Relaxed surfaces of FeCo4Ga (C2/m)

Miller indices refer to the conventional cell with roughly a = 9.0 Å, b = 2.9 Å, c = 5.6 Å, beta = 108.0°. A slab's termination, or an adsorbate's site, needn't be the most stable one. Unless it was free, the lattice is the bulk crystal's, which may come from another functional.

A (310) slab (24 Co, 6 Fe and 6 Ga atoms, net moment 59.7 μB), relaxed in r2SCAN:
36
Lattice="5.5922 0 0 1.3809 6.079 0 0 0 24.3191" pbc="T T F"
Ga 4.176 2.048 6.848
Fe 1.399 2.05 7.102
Co 2.752 4.146 7.157
Co 5.597 4.104 7.155
Co 4.188 6.068 7.233
Co 6.965 6.053 7.215
Co 1.371 0.007 9.116
Co 4.217 0.015 9.134
Co 2.762 1.986 9.107
Co 5.626 1.973 9.092
Fe 1.383 4.042 9.11
Ga 4.182 4.014 9.131
Co 1.353 2.048 11.095
Co 4.219 2.049 11.086
Fe 0.007 0.001 11.172
Co 2.758 4.027 11.174
Co 5.624 4.033 11.167
Ga 4.171 6.078 11.178
Ga 2.802 2.061 13.141
Fe 5.586 2.059 13.147
Co 4.216 4.112 13.145
Co 1.373 0.011 13.233
Co 4.239 0.012 13.224
Co 1.349 4.106 13.152
Co 2.83 0.074 15.212
Co 5.558 0.087 15.227
Co 1.376 2.045 15.185
Co 4.221 2.053 15.203
Ga 2.791 4.125 15.188
Fe 5.59 4.097 15.209
Co 2.785 2.071 17.086
Co 5.6 2.086 17.104
Fe 4.193 0.01 17.217
Co 1.376 4.035 17.164
Co 4.221 3.993 17.162
Ga 1.416 0.012 17.471

A (11-2) slab (24 Co, 6 Fe and 6 Ga atoms, net moment 60.2 μB), relaxed in r2SCAN:
36
Lattice="4.7079 0 0 1.2944 7.2811 0 0 0 24.2433" pbc="T T F"
Ga 3 3.614 6.896
Fe 4.699 0.005 7.127
Co 2.556 1.156 7.178
Co 0.477 2.406 7.185
Co 5.496 4.824 7.162
Co 3.481 6.092 7.153
Co 1.26 0.7 9.077
Fe 3.81 1.889 9.107
Co 1.664 3.062 9.133
Co 4.279 4.303 9.125
Ga 2.118 5.501 9.111
Co 4.646 6.731 9.089
Ga 4.648 0.114 11.118
Co 2.464 1.326 11.098
Co 5.083 2.577 11.087
Fe 2.929 3.75 11.122
Co 5.485 4.928 11.141
Co 3.41 6.176 11.138
Co 1.225 0.78 13.145
Ga 3.748 1.993 13.125
Co 1.573 3.212 13.105
Co 4.206 4.459 13.102
Fe 2.053 5.637 13.122
Co 4.608 6.81 13.156
Fe 4.587 0.217 15.137
Ga 2.865 3.887 15.132
Co 5.412 5.085 15.119
Co 3.319 6.326 15.11
Co 2.428 1.406 15.166
Co 5.045 2.656 15.154
Co 1.133 0.951 17.065
Fe 3.698 2.101 17.116
Co 1.502 3.296 17.09
Co 4.195 4.564 17.081
Co 4.506 6.982 17.058
Ga 1.982 5.774 17.347

A (20-1) slab (12 Co, 3 Fe and 3 Ga atoms, net moment 30.2 μB), relaxed in r2SCAN with the first 6 atoms held:
18
Lattice="2.8894 0 0 1.4447 5.9921 0 0 0 24.1338" pbc="T T F"
Co 1.445 2.003 11.048
Fe 0 0 11.091
Co 2.889 3.989 11.134
Ga 2.889 1.965 13.08
Co 1.445 4.013 13.086
Co 2.889 5.909 13.074
Fe 1.445 2.071 7.125
Co 2.889 4.117 7.129
Co 2.889 0.064 7.196
Co 1.445 0.097 9.098
Co 2.889 1.993 9.069
Ga 1.445 4.039 9.116
Co 1.445 5.922 15.013
Co 1.445 1.903 15.098
Fe 2.889 3.921 15.096
Co 2.889 1.92 16.974
Co 1.445 3.822 17.028
Ga 2.889 5.872 17.142

A (001) slab (16 Co, 4 Fe and 4 Ga atoms, net moment 40.2 μB), relaxed in r2SCAN:
24
Lattice="4.7079 0 0 1.7733 5.5 0 0 0 24.7799" pbc="T T F"
Ga 2.665 5.185 7.185
Co 5.143 4.396 8.008
Co 4.36 1.666 8.053
Co 2.215 0.872 8.851
Co 3.036 3.515 8.868
Fe 0.902 2.749 9.724
Fe 6.477 5.493 9.724
Co 4.311 4.689 10.549
Co 3.441 1.921 10.582
Co 1.363 1.075 11.492
Co 2.257 3.832 11.484
Ga 3.882 0.248 12.396
Ga 4.78 3.031 12.384
Co 2.591 2.204 13.288
Co 3.471 4.947 13.296
Co 0.513 1.358 14.198
Co 1.416 4.09 14.231
Fe 3.052 0.53 15.056
Fe 3.958 3.286 15.056
Co 1.739 2.407 15.929
Co 2.692 5.264 15.912
Co 4.302 1.613 16.727
Co 5.292 4.383 16.772
Ga 3.062 3.593 17.594
